Relaxed structures from a DFT study of a Si vacancy near the interface of Si4O5N2 on Si(001)

They can include metastable forms and reference structures, such as a clean host or a free molecule. Learned potentials proposed many of the starting structures, and made any amorphous part.

A periodic cell (H6N22O54Si153), relaxed in HSE06:
235
Lattice="11.5491 0 0 0 11.5491 0 -0.5436 -0.5228 28.8671" pbc="T T T"
O 10.357 4.555 0.051
Si 8.861 8.062 0.128
O 0.38 11.425 0.342
O 3.299 11.328 0.363
Si 10.298 0.07 0.502
O 5.231 6.031 0.525
Si 5.186 3.279 0.72
Si 2.189 3.526 0.701
Si 4.564 7.501 0.663
Si 4.935 11.25 0.668
Si 2.267 7.509 1.035
Si 1.839 11.347 1.145
Si 9.852 4.392 1.662
Si 9.398 9.687 1.836
Si 5.583 5.192 1.943
O 5.497 8.034 1.883
Si 9.659 1.957 1.99
Si 5.539 1.482 2.088
Si 1.936 5.452 2.075
Si 1.88 1.792 2.288
Si 1.788 9.374 2.344
Si 5.492 9.632 2.309
Si 7.746 5.403 2.972
Si 11.452 5.333 3.25
Si 7.627 1.678 3.269
Si 11.247 9.322 3.363
Si 7.592 9.623 3.37
Si 11.433 1.724 3.525
Si 3.812 5.524 3.489
Si 3.773 1.699 3.623
Si 3.647 9.527 3.735
Si 7.641 7.444 4.468
Si 7.606 3.651 4.621
Si 11.333 7.337 4.638
Si 3.754 7.464 4.841
Si 11.372 11.269 4.759
Si 7.598 11.432 4.81
Si 11.455 3.624 4.87
Si 3.785 3.657 4.9
Si 3.675 11.413 5.037
Si 9.446 7.444 6.04
Si 5.764 7.464 6.044
Si 9.469 3.651 6.127
Si 1.736 7.437 6.071
Si 1.825 3.645 6.223
Si 5.751 3.664 6.151
Si 1.689 11.349 6.22
Si 5.691 11.377 6.209
Si 9.5 11.373 6.173
Si 5.691 1.746 7.543
Si 9.495 1.741 7.536
Si 1.781 5.592 7.545
Si 5.708 5.599 7.503
Si 9.458 5.581 7.5
Si 1.746 9.374 7.467
Si 5.702 9.39 7.469
Si 9.48 9.392 7.452
Si 1.757 1.719 7.567
Si 3.708 9.412 8.79
Si -0.144 1.744 8.926
Si 3.727 1.718 8.866
Si 7.583 1.72 8.918
Si -0.16 5.596 8.895
Si 3.747 5.61 8.87
Si 7.578 5.597 8.921
Si -0.15 9.428 8.851
Si 7.588 9.431 8.873
Si 3.717 3.646 10.215
Si -0.138 7.552 10.247
Si 3.704 7.56 10.229
Si 3.712 11.325 10.211
Si 7.56 3.648 10.251
Si -0.141 3.662 10.267
Si 7.572 7.544 10.266
Si -0.135 11.342 10.266
Si 7.568 11.343 10.286
Si 1.811 -0.203 11.638
Si 5.601 -0.195 11.626
Si 1.808 3.64 11.607
Si 9.475 3.622 11.6
Si 5.626 3.656 11.599
Si 1.784 7.54 11.632
Si 5.619 7.635 11.594
Si 9.504 7.586 11.616
Si 9.5 -0.184 11.655
Si 9.52 5.595 12.829
Si 5.564 5.668 12.827
Si 1.788 5.57 12.943
Si 1.782 1.731 13.027
Si 5.588 1.729 12.992
Si 9.478 1.736 13.037
Si 1.834 9.448 13.063
Si 5.646 9.505 13.097
Si 9.485 9.479 13.067
Si 7.546 5.758 14.018
Si -0.177 5.442 14.247
Si 3.722 5.66 14.295
Si -0.147 1.707 14.428
Si 7.508 1.709 14.366
Si 3.698 1.796 14.426
Si -0.121 9.423 14.405
Si 3.741 9.452 14.519
Si 7.586 9.621 14.507
Si 7.358 3.849 15.272
Si -0.097 7.364 15.543
Si 7.557 7.533 15.563
Si 3.634 3.802 15.739
Si -0.159 -0.222 15.822
Si 3.749 -0.108 15.827
Si -0.236 3.62 15.829
Si 3.758 7.461 15.86
Si 7.638 -0.014 16.066
Si 9.085 3.868 16.751
Si 5.65 4.443 16.784
Si 9.5 7.083 16.779
Si 5.81 6.798 16.933
Si 1.714 6.894 16.953
Si 1.766 0.171 17.058
H 1.761 1.672 17.055
Si 1.729 4.375 17.073
Si 5.587 -0.033 17.336
N 9.293 5.434 17.427
Si 9.702 -0.006 17.502
O 8.309 2.765 17.77
O 5.359 10.131 18.244
O 6.054 3.954 18.333
O 1.422 7.869 18.256
N 5.662 1.355 18.449
N 9.75 7.651 18.419
O 6.314 7.007 18.485
O 9.502 10.254 18.467
O 10.241 1.156 18.57
Si 6.917 2.606 18.613
O 1.993 3.708 18.559
Si 9.681 6.027 18.965
Si 1.849 -0.039 19.413
Si 9.393 8.962 19.433
O 11.115 5.468 19.47
N 3.57 -0.077 19.648
O 3.424 8.698 19.63
Si 4.438 9.968 19.597
Si 1.817 8.395 19.732
Si 4.554 1.345 19.816
Si 7.132 7.109 19.885
N 1.046 1.504 19.983
Si 1.926 3.054 20.047
N 7.804 8.707 20.032
Si 10.867 1.35 20.079
O 7.431 2.337 20.114
N 8.465 5.962 20.144
N 1.2 10.011 20.144
N 3.483 2.536 20.597
O 1.347 7.114 20.7
Si 0.427 5.719 20.825
O 10.377 9.048 20.774
O 7.576 -0.265 20.854
O 10.582 0.003 20.901
H 6.113 6.89 20.915
O 5.434 9.746 20.851
O 10.192 2.505 21.015
O 1.315 4.317 20.971
Si 7.038 9.781 21.108
Si -0.124 10.226 21.238
Si 7.074 1.227 21.262
N 5.39 1.209 21.363
Si 8.977 5.691 21.756
N 10.724 5.892 22.027
H 2.944 0.497 22.106
Si 3.889 1.616 22.094
O 8.615 4.191 22.244
Si 9.271 2.721 22.361
O 8.012 1.698 22.493
O 8.033 6.741 22.573
O 7.359 9.32 22.643
O 0.401 10.497 22.769
O 5.603 7.591 23.405
Si 7.209 7.883 23.376
O 3.934 2.04 23.668
O 10.127 2.565 23.731
Si 10.893 6.246 23.702
H 1.139 4.78 23.861
O 10.749 7.861 23.903
H 6.993 4.388 24.09
Si 0.884 10.991 24.272
O 2.42 -0.029 24.384
N 0.727 5.523 24.409
O 9.563 5.633 24.406
O 3.174 8.21 24.411
Si 4.648 7.592 24.71
O -0.01 0.686 24.845
Si 3.51 1.05 24.929
N 6.949 4.947 24.928
N 7.786 7.738 24.998
Si 10.344 1.766 25.131
O 4.427 6.036 25.177
Si 10.798 8.778 25.244
N 0.779 9.533 25.192
Si 8.243 6.038 25.255
O 9.71 9.948 25.433
O 4.828 0.287 25.492
O 9.032 0.915 25.535
Si 2.111 8.554 25.609
Si 5.543 5.102 25.898
N 5.368 8.56 25.955
O 2.861 1.965 26.089
Si 1.199 5.594 26.069
N 7.21 10.506 26.14
Si 7.062 8.753 26.22
O 1.707 7.125 26.278
Si 8.823 11.039 26.257
O 10.554 2.815 26.368
O 2.321 4.492 26.441
O 10.657 7.753 26.467
N 4.931 3.653 26.606
Si 5.893 -0.05 26.697
O 2.906 9.416 26.711
N 8.742 5.819 26.866
Si 3.269 3.285 26.961
O 6.145 6.009 27.116
N -0.106 5.28 27.175
Si 4.4 9.134 27.23
O 6.472 1.38 27.254
Si 10.239 6.475 27.348
Si 10.901 3.719 27.692
O 7.694 8.394 27.702
O 9.247 -0.392 27.827
Si 6.008 2.877 27.756
N 5.073 10.566 27.926
Si 7.452 5.53 27.97
O 7.244 3.891 28.111
O 4.324 7.953 28.304
O 0.507 2.853 28.41
H 1.071 7.159 28.595
N 3.129 2.945 28.672
O 9.914 7.091 28.817

A periodic cell (H6N22O54Si153), relaxed in HSE06:
235
Lattice="11.5491 0 0 0 11.5491 0 -0.5436 -0.5228 28.8671" pbc="T T T"
O 10.248 4.482 0.006
Si 8.91 8.14 0.147
O 8.076 6.711 0.349
O 0.396 11.449 0.344
O 3.311 11.343 0.37
Si 10.314 0.096 0.512
O 5.185 6.042 0.528
Si 5.244 3.332 0.683
Si 2.221 3.541 0.707
Si 4.552 7.525 0.657
Si 4.948 11.273 0.671
Si 2.258 7.531 1.029
Si 1.852 11.367 1.152
Si 9.828 4.379 1.671
Si 9.422 9.728 1.841
Si 5.583 5.222 1.947
O 5.466 8.043 1.897
Si 9.676 1.959 2.005
Si 5.576 1.521 2.057
Si 1.954 5.47 2.073
Si 1.904 1.811 2.294
Si 1.799 9.393 2.348
Si 5.497 9.643 2.313
Si 7.746 5.381 2.982
Si 11.458 5.335 3.231
Si 7.642 1.676 3.276
Si 11.263 9.336 3.369
Si 7.603 9.618 3.365
Si 11.456 1.732 3.531
Si 3.819 5.538 3.498
Si 3.808 1.721 3.608
Si 3.658 9.543 3.742
Si 7.655 7.436 4.461
Si 7.608 3.644 4.637
Si 11.342 7.341 4.63
Si 3.764 7.478 4.847
Si 11.387 11.278 4.766
Si 7.607 11.426 4.811
Si -0.09 3.636 4.867
Si 3.795 3.668 4.903
Si 3.694 11.436 5.03
Si 9.457 7.445 6.037
Si 5.777 7.467 6.042
Si 9.477 3.653 6.131
Si 1.743 7.443 6.07
Si 1.831 3.654 6.22
Si 5.755 3.664 6.162
Si 1.708 11.361 6.218
Si 5.702 11.379 6.211
Si 9.51 11.377 6.173
Si 9.491 9.394 7.45
Si 5.697 1.746 7.549
Si 9.504 1.743 7.539
Si 1.789 5.598 7.545
Si 5.717 5.604 7.505
Si 9.466 5.584 7.501
Si 1.758 9.383 7.463
Si 5.712 9.39 7.47
Si 1.763 1.728 7.568
Si -0.14 9.433 8.848
Si 3.717 9.412 8.79
Si -0.137 1.746 8.928
Si 3.733 1.72 8.869
Si 7.59 1.723 8.921
Si -0.152 5.599 8.895
Si 3.754 5.613 8.871
Si 7.587 5.601 8.923
Si 7.598 9.434 8.873
Si 3.724 3.648 10.216
Si -0.13 7.556 10.246
Si 3.71 7.562 10.232
Si 3.717 11.325 10.212
Si -0.135 3.665 10.267
Si 7.566 3.651 10.253
Si 7.579 7.548 10.267
Si -0.128 11.344 10.268
Si 7.575 11.345 10.287
Si 1.816 -0.203 11.64
Si 5.606 -0.195 11.626
Si 1.813 3.64 11.608
Si 9.481 3.623 11.601
Si 5.632 3.658 11.6
Si 1.79 7.541 11.633
Si 5.626 7.636 11.595
Si 9.511 7.588 11.616
Si 9.506 -0.183 11.656
Si 9.526 5.596 12.829
Si 5.57 5.668 12.829
Si 1.791 5.57 12.944
Si 1.786 1.731 13.028
Si 5.593 1.729 12.993
Si 9.482 1.737 13.039
Si 1.837 9.448 13.066
Si 5.651 9.505 13.098
Si 9.49 9.48 13.069
Si 7.552 5.757 14.019
Si -0.172 5.441 14.248
Si 3.725 5.659 14.296
Si -0.143 1.706 14.429
Si 7.511 1.706 14.366
Si 3.702 1.795 14.428
Si -0.117 9.423 14.408
Si 3.745 9.452 14.52
Si 7.59 9.621 14.508
Si 7.36 3.847 15.272
Si -0.095 7.362 15.546
Si 7.56 7.531 15.563
Si 3.635 3.801 15.739
Si -0.158 -0.221 15.825
Si 3.75 -0.11 15.829
Si -0.234 3.619 15.831
Si 3.76 7.46 15.86
Si 7.639 -0.016 16.069
Si 9.084 3.863 16.753
Si 5.651 4.441 16.783
Si 9.501 7.079 16.78
Si 5.811 6.796 16.93
Si 1.717 6.89 16.954
Si 1.768 0.168 17.061
H 1.764 1.668 17.064
Si 1.731 4.371 17.075
Si 5.588 -0.036 17.339
N 9.29 5.43 17.427
Si 9.702 -0.009 17.506
O 8.308 2.761 17.774
O 5.358 10.128 18.247
O 6.054 3.952 18.333
O 1.426 7.864 18.259
N 9.749 7.644 18.421
N 5.661 1.351 18.454
O 6.313 7.008 18.483
O 9.506 10.248 18.468
O 10.237 1.148 18.581
Si 6.915 2.605 18.616
O 1.993 3.704 18.562
Si 9.676 6.022 18.966
Si 1.848 -0.045 19.416
Si 9.394 8.957 19.434
O 11.11 5.46 19.47
O 3.425 8.692 19.637
Si 4.439 9.963 19.601
N 3.569 -0.083 19.651
Si 1.817 8.388 19.736
Si 4.552 1.34 19.819
Si 7.128 7.109 19.884
N 1.044 1.498 19.987
Si 1.922 3.049 20.049
N 7.804 8.705 20.033
Si 10.866 1.341 20.089
O 7.425 2.339 20.12
N 8.458 5.958 20.144
N 1.2 10.004 20.146
N 3.478 2.528 20.602
O 1.342 7.107 20.702
Si 0.42 5.712 20.825
O 10.377 9.041 20.775
O 7.576 -0.264 20.852
O 10.588 -0.004 20.917
H 6.107 6.892 20.911
O 5.436 9.744 20.854
O 10.189 2.497 21.022
O 1.31 4.312 20.973
Si 7.041 9.781 21.108
Si -0.122 10.214 21.244
Si 7.069 1.226 21.265
N 5.386 1.204 21.369
Si 8.967 5.686 21.757
N 10.715 5.883 22.025
H 2.941 0.481 22.107
Si 3.881 1.605 22.096
O 8.61 4.185 22.248
Si 9.268 2.715 22.367
O 8.007 1.694 22.498
O 8.015 6.736 22.572
O 7.369 9.323 22.643
O 0.409 10.47 22.777
O 5.588 7.624 23.396
Si 7.2 7.887 23.375
O 3.913 2.029 23.67
O 10.123 2.557 23.739
Si 10.873 6.252 23.698
H 1.161 4.835 23.861
O 10.723 7.873 23.86
H 6.976 4.397 24.008
Si 0.883 10.963 24.282
O 2.421 -0.06 24.402
N 0.7 5.535 24.424
O 9.543 5.64 24.404
O 3.147 8.225 24.424
Si 4.627 7.613 24.698
O -0.013 0.663 24.839
Si 3.5 1.041 24.936
N 6.914 4.933 24.862
N 7.764 7.726 25.002
Si 10.345 1.742 25.129
O 4.387 6.042 25.11
Si 8.206 6.019 25.239
Si 10.77 8.75 25.229
N 0.753 9.508 25.212
O 4.837 0.313 25.504
O 9.029 0.894 25.527
O 9.691 9.921 25.457
Si 2.092 8.542 25.636
Si 5.492 5.088 25.81
N 5.353 8.564 25.954
O 2.831 1.954 26.088
Si 1.169 5.584 26.087
Si 7.048 8.748 26.228
N 7.205 10.508 26.168
O 1.692 7.112 26.31
Si 8.82 11.029 26.271
O 10.559 2.768 26.382
O 2.294 4.48 26.445
O 10.594 7.656 26.388
N 4.906 3.648 26.548
Si 5.907 -0.004 26.712
O 2.891 9.414 26.729
Si 3.261 3.275 26.947
N 8.674 5.718 26.855
O 6.105 5.963 27.044
O 6.5 1.438 27.25
N -0.144 5.245 27.182
Si 4.397 9.159 27.231
Si 10.173 6.411 27.318
Si 6.099 3.006 27.696
Si 10.878 3.683 27.704
O 7.688 8.352 27.7
O 9.255 -0.386 27.837
Si 7.342 5.26 27.853
N 5.073 10.597 27.925
O 4.351 7.984 28.314
O 0.497 2.866 28.453
H 1.029 7.169 28.606
N 3.16 2.949 28.661
O 9.907 7.094 28.765

A periodic cell (H6N22O54Si153, charge -1, net moment 1 μB), relaxed in HSE06:
235
Lattice="11.5491 0 0 0 11.5491 0 -0.5436 -0.5228 28.8671" pbc="T T T"
O 10.758 6.933 0.302
O 0.415 11.242 0.341
O 3.313 11.312 0.352
O 5.134 6.068 0.594
O 8.235 6.932 0.608
Si 10.325 11.181 0.596
Si 4.955 11.262 0.638
O 9.408 2.738 0.692
Si 5.282 3.398 0.744
Si 2.175 3.627 0.68
Si 4.547 7.565 0.689
Si 2.263 7.639 1.045
Si 1.862 11.345 1.158
Si 9.627 6.919 1.59
Si 9.583 1.591 1.861
O 5.466 8.09 1.92
Si 5.595 5.32 2.032
Si 5.534 1.538 2.05
Si 1.876 5.589 2.07
Si 9.657 9.312 2.088
Si 1.863 1.859 2.217
Si 5.578 9.686 2.316
Si 1.871 9.455 2.457
Si 7.685 5.763 3.149
Si 11.334 5.831 3.185
Si 7.604 1.748 3.262
Si 11.382 1.936 3.4
Si 7.676 9.642 3.406
Si 3.755 5.623 3.497
Si 3.752 1.791 3.576
Si 11.412 9.537 3.618
Si 3.754 9.624 3.786
Si 7.595 3.809 4.576
Si 11.325 3.915 4.676
Si 7.534 7.599 4.678
Si 7.606 -0.041 4.8
Si 11.403 0.007 4.809
Si 11.426 7.553 4.838
Si 3.739 3.748 4.88
Si 3.762 7.557 4.892
Si 3.69 -0.012 5.04
Si 1.719 3.8 6.112
Si 5.73 3.759 6.114
Si 9.441 3.781 6.089
Si 9.443 7.585 6.114
Si 5.699 -0.069 6.217
Si 1.716 -0.026 6.249
Si 9.497 -0.045 6.184
Si 1.796 7.59 6.198
Si 5.703 7.6 6.187
Si 1.734 1.904 7.547
Si 5.683 1.86 7.533
Si 9.483 1.876 7.524
Si 5.687 5.664 7.528
Si 9.45 5.681 7.51
Si 1.754 9.547 7.519
Si 5.652 9.533 7.542
Si 9.476 9.529 7.489
Si 1.781 5.675 7.556
Si -0.158 1.845 8.919
Si 3.711 1.846 8.851
Si 7.572 1.828 8.912
Si -0.166 5.678 8.899
Si 3.734 5.67 8.893
Si 7.568 5.675 8.929
Si -0.157 9.541 8.879
Si 7.573 9.544 8.895
Si 3.685 9.554 8.86
Si 3.685 -0.087 10.237
Si 3.717 3.726 10.246
Si -0.145 7.636 10.245
Si 3.686 7.642 10.229
Si -0.146 -0.101 10.279
Si 7.555 -0.098 10.293
Si -0.149 3.747 10.274
Si 7.552 3.733 10.264
Si 7.559 7.629 10.259
Si 5.588 -0.105 11.631
Si 1.797 3.7 11.617
Si 5.627 3.724 11.617
Si 9.466 3.687 11.605
Si 1.771 7.601 11.633
Si 5.607 7.699 11.589
Si 9.491 7.65 11.607
Si 1.792 -0.118 11.656
Si 9.485 -0.106 11.659
Si 5.559 5.734 12.832
Si 9.508 5.658 12.826
Si 1.777 5.628 12.945
Si 1.766 1.796 13.044
Si 5.585 1.796 13.006
Si 9.466 1.801 13.043
Si 1.821 9.507 13.056
Si 9.471 9.538 13.055
Si 5.632 9.568 13.084
Si 7.539 5.804 14.024
Si -0.191 5.476 14.239
Si 3.714 5.701 14.294
Si -0.164 1.743 14.43
Si 3.691 1.841 14.426
Si 7.501 1.75 14.372
Si -0.135 9.456 14.39
Si 3.729 9.488 14.507
Si 7.574 9.654 14.497
Si 7.348 3.888 15.271
Si -0.109 7.394 15.529
Si 7.55 7.569 15.574
Si 3.626 3.835 15.735
Si -0.182 -0.199 15.808
Si 3.736 -0.077 15.806
Si -0.251 3.645 15.822
Si 3.754 7.495 15.857
Si 7.625 0.008 16.054
Si 9.074 3.873 16.744
Si 5.64 4.465 16.783
Si 9.497 7.087 16.773
Si 5.802 6.817 16.933
Si 1.707 6.89 16.918
Si 1.75 0.2 17.023
H 1.741 1.699 17.044
Si 1.716 4.384 17.062
Si 5.572 -0.026 17.309
N 9.3 5.436 17.42
Si 9.678 -0.026 17.491
O 8.301 2.768 17.769
O 1.403 7.827 18.241
O 5.359 10.128 18.212
O 6.046 3.957 18.329
N 5.638 1.357 18.426
N 9.759 7.637 18.413
O 6.306 6.988 18.493
O 9.472 10.229 18.45
O 10.219 1.101 18.589
Si 6.899 2.603 18.597
O 1.974 3.719 18.553
Si 9.693 6.017 18.958
Si 1.839 -0.055 19.361
Si 9.383 8.94 19.419
O 11.115 5.46 19.493
N 3.555 -0.1 19.608
O 3.427 8.669 19.58
Si 4.43 9.949 19.556
Si 1.821 8.365 19.697
Si 4.528 1.328 19.788
Si 7.139 7.072 19.883
N 1.036 1.484 19.956
Si 1.907 3.041 20.03
N 7.8 8.674 20.024
Si 10.867 1.295 20.083
O 7.398 2.303 20.099
N 8.479 5.931 20.137
N 1.196 9.981 20.059
N 3.461 2.512 20.579
O 1.353 7.103 20.695
O 10.378 9.009 20.747
O 7.556 -0.304 20.846
Si 0.43 5.709 20.848
O 5.415 9.715 20.815
H 6.128 6.848 20.919
O 10.646 -0.036 20.963
O 10.149 2.448 20.974
O 1.305 4.295 20.977
Si 7.015 9.739 21.091
Si 7.028 1.185 21.236
Si -0.084 10.148 21.2
N 5.35 1.159 21.335
Si 8.998 5.643 21.747
H 2.89 0.462 22.064
Si 3.851 1.569 22.07
N 10.731 5.88 22.064
O 8.637 4.141 22.225
Si 9.231 2.647 22.32
O 7.943 1.666 22.473
O 8.053 6.675 22.565
O 7.308 9.247 22.618
O 0.544 10.232 22.7
Si 7.189 7.796 23.337
O 5.59 7.457 23.359
O 3.898 1.972 23.645
O 10.087 2.39 23.658
H 1.145 4.582 23.799
Si 10.911 6.092 23.776
O 10.769 7.642 24.238
Si 0.962 10.777 24.2
H 7.08 4.322 24.263
N 0.781 5.346 24.349
O 2.459 -0.143 24.387
O 3.154 8.05 24.375
O 9.569 5.464 24.457
O -0.024 0.439 24.583
Si 4.651 7.495 24.68
Si 3.541 0.963 24.917
N 7.778 7.693 24.944
Si 10.46 1.566 25.001
N 7.05 4.907 25.083
N 0.819 9.406 25.218
O 4.525 5.972 25.262
Si 8.319 6.03 25.321
O 4.885 0.197 25.398
Si 10.861 8.655 25.508
O 9.747 9.813 25.545
Si 2.132 8.399 25.605
O 9.21 0.825 25.72
N 5.328 8.572 25.837
O -0.468 2.627 26.038
Si 5.647 5.077 26.039
Si 1.226 5.433 26.015
O 2.997 1.881 26.128
Si 7.012 8.758 26.087
N 7.245 10.476 26.086
O 1.691 6.973 26.235
O 2.391 4.385 26.407
Si 8.873 10.919 26.361
Si 5.894 -0.129 26.651
N 5.066 3.603 26.676
O 2.901 9.254 26.723
O 10.773 7.834 26.906
Si 3.383 3.231 26.986
N -0.154 5.153 27.021
N 8.765 6.044 26.972
Si 4.42 9.07 27.2
O 6.45 1.254 27.265
O 6.176 5.961 27.291
Si 10.873 3.526 27.39
Si 10.337 6.393 27.557
O 7.401 8.255 27.59
Si 6.247 2.808 27.777
Si 7.479 6.658 27.92
N 5.051 10.521 27.872
O 9.194 10.864 27.947
O 4.441 7.896 28.275
Si 8.634 3.396 28.432
O 0.397 2.937 28.471
H 1.086 7.36 28.604
N 3.18 2.999 28.695

A periodic cell (H6N22O54Si153, charge -2), relaxed in HSE06:
235
Lattice="11.5491 0 0 0 11.5491 0 -0.5436 -0.5228 28.8671" pbc="T T T"
Si 9.47 4.279 0.003
O 10.755 7.044 0.291
O 0.407 11.248 0.341
O 3.3 11.293 0.365
O 5.068 6.045 0.573
Si 10.308 11.211 0.6
Si 2.17 3.608 0.699
Si 4.503 7.549 0.695
Si 4.938 11.243 0.662
Si 5.225 3.348 0.77
O 9.621 2.963 0.97
Si 2.224 7.596 1.079
Si 9.355 6.428 1.18
Si 1.844 11.323 1.165
Si 9.652 1.625 1.914
O 5.508 8.072 1.864
Si 9.581 9.222 1.911
Si 5.519 5.293 2.009
Si 5.529 1.505 2.083
Si 1.808 5.545 2.101
Si 1.857 1.827 2.237
Si 5.57 9.66 2.315
Si 1.817 9.426 2.457
Si 7.638 5.787 3.007
Si 7.627 1.73 3.249
Si 11.228 5.684 3.163
Si 7.702 9.661 3.342
Si 11.413 1.848 3.484
Si 3.706 5.588 3.496
Si 11.302 9.45 3.522
Si 3.745 1.75 3.596
Si 3.723 9.579 3.763
Si 7.63 3.817 4.498
Si 7.559 7.604 4.595
Si 11.38 3.854 4.712
Si 7.606 -0.061 4.784
Si 11.403 7.466 4.756
Si 11.402 11.433 4.803
Si 3.747 3.715 4.885
Si 3.747 7.522 4.882
Si 3.686 -0.066 5.04
Si 1.744 3.743 6.144
Si 5.765 3.753 6.072
Si 9.455 3.755 6.064
Si 9.448 7.547 6.071
Si 5.724 7.566 6.129
Si 1.711 -0.096 6.249
Si 5.705 -0.096 6.203
Si 9.496 -0.083 6.173
Si 1.761 7.547 6.158
Si 1.747 1.842 7.549
Si 5.697 1.845 7.504
Si 9.481 1.848 7.503
Si 1.782 5.647 7.545
Si 5.7 5.647 7.5
Si 9.448 5.655 7.487
Si 1.756 9.486 7.514
Si 5.667 9.493 7.512
Si 9.474 9.487 7.467
Si 3.728 1.814 8.84
Si 3.698 9.51 8.839
Si -0.158 1.818 8.905
Si 7.576 1.8 8.898
Si -0.168 5.654 8.883
Si 3.743 5.652 8.872
Si 7.573 5.651 8.914
Si -0.16 9.507 8.866
Si 7.578 9.509 8.881
Si 3.702 -0.122 10.22
Si 3.721 3.705 10.228
Si -0.145 7.608 10.238
Si 3.697 7.613 10.224
Si -0.147 -0.129 10.265
Si 7.558 -0.127 10.279
Si -0.148 3.722 10.261
Si 7.554 3.709 10.251
Si 7.562 7.602 10.254
Si 1.799 -0.139 11.638
Si 5.595 -0.131 11.626
Si 1.8 3.683 11.604
Si 5.628 3.705 11.606
Si 9.468 3.668 11.596
Si 1.776 7.581 11.623
Si 9.493 7.629 11.604
Si 5.613 7.677 11.588
Si 9.487 -0.128 11.651
Si 9.51 5.638 12.823
Si 5.562 5.713 12.83
Si 1.78 5.611 12.94
Si 1.77 1.778 13.031
Si 5.587 1.778 12.998
Si 9.467 1.782 13.036
Si 1.826 9.49 13.047
Si 5.638 9.548 13.084
Si 9.473 9.52 13.052
Si 7.542 5.789 14.023
Si -0.187 5.466 14.238
Si 3.716 5.688 14.293
Si -0.161 1.732 14.424
Si 7.503 1.74 14.369
Si 3.692 1.828 14.421
Si -0.13 9.445 14.387
Si 3.732 9.476 14.504
Si 7.577 9.641 14.498
Si 7.352 3.877 15.274
Si -0.107 7.385 15.532
Si 7.554 7.556 15.574
Si 3.627 3.825 15.735
Si -0.179 -0.208 15.806
Si 3.737 -0.088 15.807
Si -0.247 3.637 15.822
Si 3.756 7.485 15.857
Si 7.624 0 16.054
Si 9.077 3.873 16.75
Si 5.641 4.459 16.783
Si 9.498 7.084 16.782
Si 5.807 6.811 16.939
Si 1.709 6.891 16.927
Si 1.751 0.192 17.029
H 1.744 1.691 17.043
Si 1.719 4.381 17.064
Si 5.571 -0.029 17.314
N 9.301 5.434 17.433
Si 9.68 -0.024 17.488
O 8.3 2.767 17.769
O 1.408 7.835 18.246
O 5.355 10.13 18.223
O 6.046 3.955 18.331
N 5.636 1.358 18.428
N 9.752 7.643 18.421
O 6.313 6.989 18.497
O 9.471 10.237 18.456
O 10.226 1.118 18.57
Si 6.9 2.6 18.599
O 1.976 3.719 18.557
Si 9.687 6.022 18.973
Si 1.837 -0.048 19.372
Si 9.378 8.948 19.428
O 11.114 5.471 19.502
N 3.554 -0.093 19.617
O 3.422 8.68 19.594
Si 4.429 9.956 19.571
Si 1.815 8.374 19.708
Si 4.529 1.335 19.795
Si 7.137 7.08 19.897
N 1.034 1.493 19.96
Si 1.908 3.049 20.038
N 7.795 8.683 20.035
Si 10.86 1.315 20.072
O 7.404 2.301 20.097
N 1.191 9.991 20.075
N 8.477 5.943 20.152
N 3.464 2.522 20.585
O 1.349 7.111 20.702
O 10.375 9.024 20.756
O 5.414 9.723 20.828
O 7.555 -0.301 20.857
O 10.616 -0.023 20.928
Si 0.424 5.718 20.862
H 6.118 6.856 20.925
O 10.149 2.468 20.969
O 1.304 4.303 20.979
Si 7.015 9.743 21.115
Si 7.036 1.192 21.243
Si -0.1 10.178 21.207
N 5.357 1.171 21.337
Si 8.995 5.666 21.772
H 2.899 0.481 22.072
Si 3.863 1.584 22.082
N 10.73 5.895 22.074
O 8.631 4.157 22.225
Si 9.238 2.669 22.326
O 7.954 1.679 22.473
O 8.056 6.713 22.572
O 7.31 9.264 22.64
O 0.505 10.331 22.707
O 5.608 7.468 23.396
Si 7.202 7.819 23.387
O 3.928 1.986 23.654
O 10.1 2.42 23.657
H 1.107 4.585 23.832
Si 10.907 6.122 23.79
O 10.771 7.679 24.225
Si 0.943 10.852 24.217
H 7.066 4.34 24.317
O 2.452 -0.094 24.37
N 0.79 5.39 24.351
O 3.188 8.087 24.367
O 9.559 5.495 24.452
O -0.013 0.522 24.66
Si 4.67 7.507 24.72
Si 3.546 0.983 24.93
Si 10.419 1.626 25.041
N 7.792 7.714 24.988
N 7.045 4.941 25.125
N 0.823 9.45 25.185
O 4.537 5.997 25.321
O 4.87 0.192 25.421
Si 8.326 6.045 25.368
Si 10.866 8.703 25.49
O 9.751 9.859 25.528
Si 2.147 8.458 25.576
O 9.152 0.842 25.671
N 5.341 8.572 25.886
Si 1.254 5.492 26.018
O 2.985 1.907 26.125
O 10.924 2.717 26.101
Si 5.667 5.113 26.118
N 7.239 10.464 26.134
O 1.729 7.031 26.213
Si 7.024 8.735 26.178
O 2.398 4.419 26.399
Si 8.863 10.947 26.359
Si 5.883 -0.138 26.679
N 5.033 3.63 26.705
O 2.907 9.342 26.676
O 10.816 7.899 26.89
Si 3.357 3.255 26.998
N -0.09 5.228 27.043
N 8.814 6.083 26.986
Si 4.396 9.082 27.214
O 6.406 1.264 27.277
O 6.218 5.998 27.353
Si 10.897 3.63 27.474
Si 10.376 6.464 27.551
O 7.422 8.238 27.679
Si 6.11 2.781 27.814
N 5.045 10.514 27.903
O 9.216 10.942 27.933
O 7.549 3.481 27.981
Si 7.555 6.619 28.083
O 4.311 7.891 28.264
O 0.484 2.927 28.413
H 1.105 7.315 28.609
N 3.155 2.978 28.705
